Relaxed structures: I4/mmm XeF2(101) on P42/nmc ZrO2(001)

4 cells of XeF2(101) on 5 of ZrO2(001), with [10-1] along [120]; the film is strained by −1.3% and −2.2% in the plane and +0.9% along its normal. The learned potential PET-MAD placed the film on the substrate, for up to three pairs of terminations. DFT then relaxed up to 6 Å on each side of the interface, with the rest of the substrate held and the rest of the film rigid, and the same atoms of each slab alone.

The interface (48 F, 70 O, 24 Xe and 35 Zr atoms), relaxed in r2SCAN+rVV10:
177
Lattice="3.5958 7.1917 0 -7.1917 3.5958 0 0 0 53.76" pbc="T T F"
O -5.412 3.603 6.947
O -1.817 3.603 6.947
O 1.779 3.603 6.947
O -1.817 7.199 6.947
O 1.779 7.199 6.947
Zr -1.815 1.804 7.894
Zr -5.41 5.4 7.894
Zr -1.815 5.4 7.894
Zr 1.781 5.4 7.894
Zr -1.815 8.995 7.894
O -3.612 1.808 8.832
O -0.016 1.808 8.832
O -3.612 5.404 8.832
O -0.016 5.404 8.832
O -3.612 9 8.832
O -5.41 3.605 9.564
O -1.815 3.605 9.564
O 1.781 3.605 9.564
O -1.815 7.201 9.564
O 1.781 7.201 9.564
Zr -3.615 3.597 10.534
Zr -0.019 3.597 10.534
Zr -3.615 7.193 10.534
Zr -0.019 7.193 10.534
Zr 3.577 7.193 10.534
O -0.006 1.799 11.539
O -3.602 5.395 11.539
O -0.006 5.395 11.539
O -3.602 8.991 11.539
O -0.006 8.991 11.539
O -5.395 3.596 12.144
O -1.799 3.596 12.144
O 1.796 3.596 12.144
O -1.8 7.192 12.144
O 1.796 7.192 12.144
Zr -1.798 1.798 13.153
Zr -5.394 5.394 13.153
Zr -1.798 5.394 13.153
Zr 1.798 5.394 13.153
Zr -1.798 8.99 13.153
O -3.596 1.798 14.194
O 0 1.798 14.194
O -3.596 5.394 14.194
O 0 5.394 14.194
O -3.596 8.99 14.194
O -5.394 3.596 14.713
O -1.798 3.596 14.713
O 1.798 3.596 14.713
O -1.798 7.192 14.713
O 1.798 7.192 14.713
Zr 0 0 15.754
Zr -3.596 3.596 15.754
Zr 0 3.596 15.754
Zr -3.596 7.192 15.754
Zr 0 7.192 15.754
O -3.596 1.798 16.795
O 0 1.798 16.795
O -3.596 5.394 16.795
O 0 5.394 16.795
O -3.596 8.99 16.795
O -5.394 3.596 17.314
O -1.798 3.596 17.314
O 1.798 3.596 17.314
O -1.798 7.192 17.314
O 1.798 7.192 17.314
Zr -1.798 1.798 18.355
Zr -5.394 5.394 18.355
Zr -1.798 5.394 18.355
Zr 1.798 5.394 18.355
Zr -1.798 8.99 18.355
O -0.001 1.797 19.371
O -3.594 5.396 19.368
O -0.001 5.388 19.38
O -3.595 8.994 19.368
O -0.001 8.986 19.375
O -5.398 3.595 19.961
O -1.8 3.595 19.955
O 1.795 3.596 19.959
O -1.797 7.189 19.971
O 1.794 7.189 19.959
Zr -3.598 3.598 20.961
Zr -0.002 3.61 20.969
Zr -3.6 7.171 20.967
Zr 0.006 7.204 20.977
Zr -3.602 10.773 20.972
O -0.02 1.8 21.946
O -3.668 5.382 21.938
O -3.644 8.967 21.939
O -3.593 1.809 21.959
O 0.011 5.409 21.971
O -1.796 3.651 22.63
O -5.429 3.548 22.661
O 1.757 3.573 22.666
O -1.826 7.181 22.674
O 1.802 7.213 22.651
Zr -1.783 1.85 23.566
Zr -5.412 5.351 23.582
Zr 1.803 5.391 23.553
Zr -1.773 5.409 23.679
Zr -1.799 8.963 23.657
O -3.634 5.399 24.511
O 0.037 8.886 24.543
O -3.635 9.072 24.526
O -0.017 1.782 24.561
O 0.065 5.436 24.605
F -1.837 3.577 25.354
F -1.808 7.171 25.474
F -5.421 3.504 25.677
F -5.055 7.375 26.098
Xe -0.607 3.313 27.031
Xe -0.365 7.408 26.985
Xe -4.329 4.342 27.21
Xe -4.087 8.602 27.397
F 0.848 7.703 28.545
F -3.24 5.218 28.647
F 0.508 3.187 28.671
F -3.138 9.803 28.692
F -1.921 7.477 29.983
F -2.009 2.979 30.055
F -5.574 4.685 30.187
F 1.622 5.574 30.185
Xe -1.232 4.49 31.136
Xe -1.193 8.984 31.109
Xe -4.824 6.246 31.201
Xe 2.377 7.143 31.195
F -0.452 1.505 32.219
F -4.048 3.303 32.219
F -0.452 6 32.219
F -4.048 7.798 32.219
F 0.586 3.757 33.766
F -3.01 5.554 33.766
F 0.586 8.251 33.766
F -3.01 10.049 33.766
Xe -2.186 2.614 34.779
Xe -5.781 4.412 34.779
Xe 1.41 5.31 34.779
Xe -2.186 7.108 34.779
F -1.369 4.165 35.799
F -4.965 5.963 35.799
F 2.226 6.862 35.799
F -1.369 8.66 35.799
F -0.331 1.922 37.346
F -3.927 3.72 37.346
F -0.331 6.417 37.346
F -3.927 8.215 37.346
Xe 0.493 3.476 38.359
Xe -3.103 5.274 38.359
Xe 0.493 7.971 38.359
Xe -3.103 9.769 38.359
F -2.287 2.331 39.378
F -5.883 4.129 39.378
F 1.309 5.028 39.378
F -2.287 6.825 39.378
F -1.248 4.582 40.925
F -4.844 6.38 40.925
F 2.347 7.279 40.925
F -1.248 9.077 40.925
Xe -0.473 1.617 42.002
Xe -4.069 3.415 42.002
Xe -0.473 6.112 42.002
Xe -4.069 7.909 42.002
F 0.304 3.143 43.091
F -3.292 4.941 43.091
F 0.304 7.637 43.091
F -3.292 9.435 43.091
F -2.204 2.605 44.607
F -5.8 4.403 44.607
F 1.392 5.302 44.607
F -2.204 7.1 44.607
Xe -1.42 4.145 45.676
Xe -5.016 5.942 45.676
Xe 2.176 6.841 45.676
Xe -1.42 8.639 45.676
F -0.655 1.169 46.766
F -4.251 2.967 46.766
F -0.655 5.664 46.766
F -4.251 7.462 46.766

The strained slab of I4/mmm XeF2(101) alone (48 F and 24 Xe atoms), relaxed in r2SCAN+rVV10:
72
Lattice="3.5958 7.1917 0 -7.1917 3.5958 0 0 0 33.6" pbc="T T F"
F -1.12 4.861 6.678
F -4.716 6.655 6.685
F 2.475 7.553 6.678
F -1.123 9.355 6.681
Xe -0.355 1.892 7.716
Xe -3.955 3.695 7.722
Xe -0.358 6.39 7.726
Xe -3.952 8.184 7.73
F 0.416 3.431 8.764
F -3.185 5.238 8.769
F 0.416 7.935 8.766
F -3.18 9.729 8.77
F -2.075 2.955 10.322
F -5.657 4.744 10.324
F 1.524 5.649 10.325
F -2.064 7.448 10.321
Xe -1.303 4.483 11.38
Xe -4.894 6.278 11.381
Xe 2.292 7.18 11.385
Xe -1.299 8.975 11.383
F -0.533 1.516 12.444
F -4.129 3.314 12.444
F -0.533 6.011 12.444
F -4.129 7.809 12.444
F 0.505 3.768 13.991
F -3.091 5.566 13.991
F 0.505 8.262 13.991
F -3.091 10.06 13.991
Xe -2.266 2.625 15.004
Xe -5.862 4.423 15.004
Xe 1.33 5.322 15.004
Xe -2.266 7.119 15.004
F -1.45 4.176 16.024
F -5.046 5.974 16.024
F 2.146 6.873 16.024
F -1.45 8.671 16.024
F -0.412 1.933 17.571
F -4.008 3.731 17.571
F -0.412 6.428 17.571
F -4.008 8.226 17.571
Xe 0.412 3.487 18.584
Xe -3.184 5.285 18.584
Xe 0.412 7.982 18.584
Xe -3.184 9.78 18.584
F -2.368 2.342 19.603
F -5.963 4.14 19.603
F 1.228 5.039 19.603
F -2.368 6.837 19.603
F -1.329 4.593 21.15
F -4.925 6.391 21.15
F 2.267 7.29 21.15
F -1.329 9.088 21.15
Xe -0.554 1.628 22.227
Xe -4.15 3.426 22.227
Xe -0.554 6.123 22.227
Xe -4.15 7.92 22.227
F 0.223 3.154 23.316
F -3.372 4.952 23.316
F 0.223 7.648 23.316
F -3.372 9.446 23.316
F -2.285 2.616 24.832
F -5.881 4.414 24.832
F 1.311 5.313 24.832
F -2.285 7.111 24.832
Xe -1.501 4.156 25.901
Xe -5.097 5.954 25.901
Xe 2.095 6.853 25.901
Xe -1.501 8.65 25.901
F -0.736 1.181 26.991
F -4.332 2.978 26.991
F -0.736 5.675 26.991
F -4.332 7.473 26.991
